Relaxed structures from a DFT study of Al(CH3)2Cl2 adsorbed on Al/Rh-terminated RhAl(110)

They can include metastable forms and reference structures, such as a clean host or a free molecule. Learned potentials proposed many of the starting structures, and made any amorphous part.

A slab (Al33C2Cl2H6Rh32), relaxed in rev-vdW-DF2 with the first 32 atoms held:
75
Lattice="10.3569 0 0 -3.4523 9.7646 0 0 0 25" pbc="T T F"
Rh 0.863 1.221 6
Al 3.452 1.221 6
Rh 6.042 1.221 6
Al 8.631 1.221 6
Al 0 3.662 6
Rh 2.589 3.662 6
Al 5.178 3.662 6
Rh 7.768 3.662 6
Rh -0.863 6.103 6
Al 1.726 6.103 6
Rh 4.315 6.103 6
Al 6.905 6.103 6
Al -1.726 8.544 6
Rh 0.863 8.544 6
Al 3.452 8.544 6
Rh 6.042 8.544 6
Al 0 0 8.114
Rh 2.589 0 8.114
Al 5.178 0 8.114
Rh 7.768 0 8.114
Rh -0.863 2.441 8.114
Al 1.726 2.441 8.114
Rh 4.315 2.441 8.114
Al 6.905 2.441 8.114
Al -1.726 4.882 8.114
Rh 0.863 4.882 8.114
Al 3.452 4.882 8.114
Rh 6.042 4.882 8.114
Rh -2.589 7.324 8.114
Al 0 7.324 8.114
Rh 2.589 7.324 8.114
Al 5.179 7.324 8.114
Rh 0.86 1.221 10.181
Al 3.454 1.223 10.236
Rh 6.045 1.22 10.183
Al 8.63 1.221 10.244
Rh 2.569 3.675 10.197
Al 5.179 3.661 10.239
Rh 7.769 3.659 10.183
Rh -0.846 6.089 10.197
Rh 4.296 6.117 10.196
Al 6.903 6.1 10.236
Al -1.727 8.544 10.238
Rh 0.882 8.532 10.196
Rh 6.04 8.547 10.181
Al -0.004 3.658 10.261
Al 1.726 6.103 10.29
Al 3.454 8.549 10.261
Rh 2.593 0.003 12.238
Rh 4.311 2.448 12.242
Rh 6.034 4.885 12.242
Rh 7.766 7.319 12.238
Rh 7.778 0.013 12.251
Rh 9.485 2.427 12.251
Rh 0.836 4.876 12.341
Rh 2.586 7.351 12.341
Al 5.169 0.038 12.402
Al 1.74 2.414 12.392
Al 6.895 2.448 12.449
Al 3.474 4.867 12.401
Al 8.592 4.878 12.402
Al -0.023 7.34 12.389
Al 5.208 7.319 12.392
Al -3.447 9.761 12.434
Cl 0.861 4.549 14.835
Cl 2.903 7.436 14.835
H -1.28 7.154 15.169
H -0.257 8.606 15.211
C -0.459 7.647 15.718
Al 1.136 6.52 15.976
H -0.857 7.898 16.718
H 2.737 5.39 17.651
C 1.84 6.022 17.731
H 1.09 5.465 18.314
H 2.112 6.915 18.316

A slab (Al33C2Cl2H6Rh32), relaxed in rev-vdW-DF2 with the first 32 atoms held:
75
Lattice="10.3569 0 0 -3.4523 9.7646 0 0 0 25" pbc="T T F"
Rh 0.863 1.221 6
Al 3.452 1.221 6
Rh 6.042 1.221 6
Al 8.631 1.221 6
Al 0 3.662 6
Rh 2.589 3.662 6
Al 5.178 3.662 6
Rh 7.768 3.662 6
Rh -0.863 6.103 6
Al 1.726 6.103 6
Rh 4.315 6.103 6
Al 6.905 6.103 6
Al -1.726 8.544 6
Rh 0.863 8.544 6
Al 3.452 8.544 6
Rh 6.042 8.544 6
Al 0 0 8.114
Rh 2.589 0 8.114
Al 5.178 0 8.114
Rh 7.768 0 8.114
Rh -0.863 2.441 8.114
Al 1.726 2.441 8.114
Rh 4.315 2.441 8.114
Al 6.905 2.441 8.114
Al -1.726 4.882 8.114
Rh 0.863 4.882 8.114
Al 3.452 4.882 8.114
Rh 6.042 4.882 8.114
Rh -2.589 7.324 8.114
Al 0 7.324 8.114
Rh 2.589 7.324 8.114
Al 5.179 7.324 8.114
Rh 0.866 1.221 10.177
Al 3.455 1.221 10.24
Rh 6.037 1.22 10.18
Al 8.624 1.216 10.232
Al -0.004 3.666 10.236
Rh 2.589 3.659 10.177
Al 5.176 3.655 10.247
Rh 7.763 3.672 10.213
Rh -0.885 6.111 10.215
Al 1.729 6.108 10.234
Rh 4.325 6.095 10.189
Rh 0.865 8.546 10.182
Al 3.452 8.546 10.239
Rh 6.063 8.532 10.193
Al 6.908 6.104 10.275
Al -1.721 8.545 10.258
Rh 2.602 0.019 12.244
Rh 9.497 2.422 12.225
Rh 0.88 4.887 12.223
Rh 2.6 7.326 12.248
Rh 4.316 9.755 12.241
Rh 4.306 2.431 12.251
Rh 6.033 4.868 12.283
Rh -2.569 7.33 12.338
Al 10.343 0.019 12.384
Al 1.736 2.44 12.413
Al 6.892 2.4 12.395
Al 3.435 4.878 12.405
Al 0.042 7.338 12.385
Al 5.158 7.342 12.392
Al 5.189 -0.001 12.469
Al -1.709 4.873 12.536
H 5.885 4.808 14.318
Cl -2.584 7.723 14.837
Cl -1.274 4.523 14.946
C 5.785 5.006 15.428
H 4.907 5.66 15.555
H 5.554 4.024 15.87
Al 7.49 5.794 16.005
C 8.053 6.106 17.848
H -1.294 6.541 17.896
H 8.065 5.167 18.422
H 7.367 6.798 18.36

A slab (Al33C2Cl2H6Rh32), relaxed in rev-vdW-DF2 with the first 32 atoms held:
75
Lattice="10.3569 0 0 -3.4523 9.7646 0 0 0 25" pbc="T T F"
Rh 0.863 1.221 6
Al 3.452 1.221 6
Rh 6.042 1.221 6
Al 8.631 1.221 6
Al 0 3.662 6
Rh 2.589 3.662 6
Al 5.178 3.662 6
Rh 7.768 3.662 6
Rh -0.863 6.103 6
Al 1.726 6.103 6
Rh 4.315 6.103 6
Al 6.905 6.103 6
Al -1.726 8.544 6
Rh 0.863 8.544 6
Al 3.452 8.544 6
Rh 6.042 8.544 6
Al 0 0 8.114
Rh 2.589 0 8.114
Al 5.178 0 8.114
Rh 7.768 0 8.114
Rh -0.863 2.441 8.114
Al 1.726 2.441 8.114
Rh 4.315 2.441 8.114
Al 6.905 2.441 8.114
Al -1.726 4.882 8.114
Rh 0.863 4.882 8.114
Al 3.452 4.882 8.114
Rh 6.042 4.882 8.114
Rh -2.589 7.324 8.114
Al 0 7.324 8.114
Rh 2.589 7.324 8.114
Al 5.179 7.324 8.114
Rh 0.851 1.222 10.213
Al 3.455 1.229 10.232
Rh 6.06 1.205 10.192
Al 0.005 3.666 10.247
Rh 2.588 3.666 10.18
Al 5.177 3.661 10.239
Rh 7.779 3.655 10.189
Rh -0.86 6.104 10.177
Al 1.727 6.1 10.24
Rh 4.314 6.101 10.182
Al 6.901 6.099 10.234
Al -1.731 8.546 10.236
Rh 0.864 8.542 10.177
Rh 6.027 8.562 10.215
Al 8.631 1.217 10.275
Al 3.454 8.539 10.258
Rh 2.608 0.004 12.225
Rh 4.325 2.444 12.24
Rh 6.043 4.871 12.248
Rh 2.576 7.305 12.244
Rh 7.769 7.306 12.223
Rh -0.852 2.454 12.282
Rh 0.87 4.894 12.251
Rh 4.316 9.744 12.338
Al 5.156 0.007 12.384
Al 1.761 2.467 12.394
Al 6.88 2.454 12.392
Al -1.728 4.9 12.405
Al 0.004 7.315 12.414
Al 5.179 7.28 12.386
Al 3.457 4.872 12.469
Al -3.437 9.752 12.537
H -0.843 2.623 14.314
Cl 3.942 9.629 14.837
Cl -2.962 9.47 14.948
C 9.284 2.652 15.422
H 8.37 3.256 15.54
H -0.231 3.204 15.869
Al 9.116 0.782 16.003
C 9.01 0.157 17.849
H 5.507 8.824 17.906
H 9.888 0.483 18.429
H 8.116 0.558 18.352

A slab (Al33C2Cl2H6Rh32), relaxed in rev-vdW-DF2 with the first 32 atoms held:
75
Lattice="10.3569 0 0 -3.4523 9.7646 0 0 0 25" pbc="T T F"
Rh 0.863 1.221 6
Al 3.452 1.221 6
Rh 6.042 1.221 6
Al 8.631 1.221 6
Al 0 3.662 6
Rh 2.589 3.662 6
Al 5.178 3.662 6
Rh 7.768 3.662 6
Rh -0.863 6.103 6
Al 1.726 6.103 6
Rh 4.315 6.103 6
Al 6.905 6.103 6
Al -1.726 8.544 6
Rh 0.863 8.544 6
Al 3.452 8.544 6
Rh 6.042 8.544 6
Al 0 0 8.114
Rh 2.589 0 8.114
Al 5.178 0 8.114
Rh 7.768 0 8.114
Rh -0.863 2.441 8.114
Al 1.726 2.441 8.114
Rh 4.315 2.441 8.114
Al 6.905 2.441 8.114
Al -1.726 4.882 8.114
Rh 0.863 4.882 8.114
Al 3.452 4.882 8.114
Rh 6.042 4.882 8.114
Rh -2.589 7.324 8.114
Al 0 7.324 8.114
Rh 2.589 7.324 8.114
Al 5.179 7.324 8.114
Rh 0.859 1.227 10.178
Rh 6.004 1.24 10.214
Al 8.633 1.222 10.231
Rh 2.621 3.634 10.223
Al -0.011 3.656 10.238
Rh 7.744 3.679 10.194
Rh -0.874 6.112 10.176
Al 1.716 6.104 10.223
Rh 4.329 6.096 10.213
Rh 0.874 8.543 10.191
Al 3.453 8.55 10.249
Rh 6.046 8.544 10.168
Al -1.735 8.552 10.238
Al 3.442 1.217 10.262
Al 5.183 3.655 10.3
Al 6.902 6.1 10.26
Rh 2.552 0.005 12.238
Rh 7.78 0.022 12.228
Rh 9.474 2.441 12.248
Rh 0.812 4.895 12.212
Al 3.408 4.905 12.285
Rh 2.502 7.346 12.27
Rh 7.754 7.341 12.251
Al 5.184 7.384 12.346
Al 5.182 0.027 12.389
Al 1.659 2.434 12.424
Al 6.936 2.434 12.373
Al -1.724 4.879 12.402
Rh 6.018 4.893 12.362
Al -0.059 7.356 12.399
Al 10.347 0.021 12.479
Rh 4.25 2.442 12.512
H 5.287 0.304 14.392
C 4.752 1.29 14.402
Cl 2.888 6 14.474
Al 4.248 3.778 14.652
H 3.832 1.082 14.96
Cl 6.231 4.761 14.962
H 5.463 1.839 15.054
H 2.336 2.997 16.173
C 3.351 3.388 16.349
H 3.256 4.311 16.939
H 3.9 2.652 16.954

A slab (Al33C2Cl2H6Rh32), relaxed in rev-vdW-DF2 with the first 32 atoms held:
75
Lattice="10.3569 0 0 -3.4523 9.7646 0 0 0 25" pbc="T T F"
Rh 0.863 1.221 6
Al 3.452 1.221 6
Rh 6.042 1.221 6
Al 8.631 1.221 6
Al 0 3.662 6
Rh 2.589 3.662 6
Al 5.178 3.662 6
Rh 7.768 3.662 6
Rh -0.863 6.103 6
Al 1.726 6.103 6
Rh 4.315 6.103 6
Al 6.905 6.103 6
Al -1.726 8.544 6
Rh 0.863 8.544 6
Al 3.452 8.544 6
Rh 6.042 8.544 6
Al 0 0 8.114
Rh 2.589 0 8.114
Al 5.178 0 8.114
Rh 7.768 0 8.114
Rh -0.863 2.441 8.114
Al 1.726 2.441 8.114
Rh 4.315 2.441 8.114
Al 6.905 2.441 8.114
Al -1.726 4.882 8.114
Rh 0.863 4.882 8.114
Al 3.452 4.882 8.114
Rh 6.042 4.882 8.114
Rh -2.589 7.324 8.114
Al 0 7.324 8.114
Rh 2.589 7.324 8.114
Al 5.179 7.324 8.114
Rh 0.843 1.235 10.197
Al 3.451 1.218 10.236
Rh 6.059 1.207 10.196
Rh 7.786 3.65 10.197
Rh 2.587 3.664 10.181
Al 5.178 3.662 10.238
Rh -0.859 6.102 10.183
Al 1.726 6.103 10.244
Rh 4.312 6.103 10.181
Al 6.907 6.105 10.236
Al -1.726 8.544 10.24
Rh 0.865 8.541 10.183
Rh 6.021 8.558 10.197
Al 8.631 1.221 10.29
Al 0.002 3.666 10.261
Al 3.449 8.541 10.261
Rh 2.581 0.002 12.242
Rh 4.314 2.436 12.238
Rh 6.046 4.885 12.238
Rh 7.763 7.33 12.242
Rh -0.866 2.468 12.342
Rh 0.874 4.896 12.252
Rh 2.58 7.309 12.251
Rh 4.288 9.758 12.341
Al 1.756 2.437 12.393
Al 6.881 2.457 12.388
Al -1.735 4.92 12.401
Al 3.457 4.879 12.434
Al -0.009 7.33 12.449
Al 5.192 7.297 12.392
Al -3.431 9.75 12.402
Al 1.687 9.761 12.402
Cl -0.564 2.563 14.838
Cl 4.312 9.432 14.833
H 6.609 3.691 15.14
H 5.585 2.241 15.227
C 6.428 2.764 15.711
Al 8.025 1.641 15.974
H 6.074 3.077 16.709
H 9.605 0.495 17.66
C 8.719 1.143 17.733
H 7.957 0.602 18.317
H 9.004 2.035 18.314
